Relaxed point defects in ThHoAl6 (P-6m2)

Each is one defect in a periodic cell, named by the atoms that it adds and removes. Nearby atoms may have rearranged, and its site needn't be the most stable one. Unless it was free, the lattice is the bulk crystal's, which may come from another functional.

One interstitial H atom (Al12HHo2Th2), relaxed in r2SCAN with the lattice free:
17
Lattice="-3.1582 -5.5586 0 6.393 -0.044 0 0 0 9.1646" pbc="T T T"
Al 0 -5.374 0.007
Al -1.368 -3.004 0.007
Al 1.392 -2.99 0.012
Al -1.351 -4.574 2.289
Al 1.363 -4.571 2.289
Al 0.009 -2.225 2.289
Ho 3.204 -1.944 2.289
Al 0 -5.373 4.572
Al -1.368 -3.004 4.572
Al 1.392 -2.99 4.567
Th -0.049 -0.087 4.62
Al -1.326 -4.559 6.872
Al 1.341 -4.519 6.872
Al 0.042 -2.27 6.872
Ho 3.222 -1.933 6.872
H 5.441 -0.653 6.872
Th -0.049 -0.087 9.123
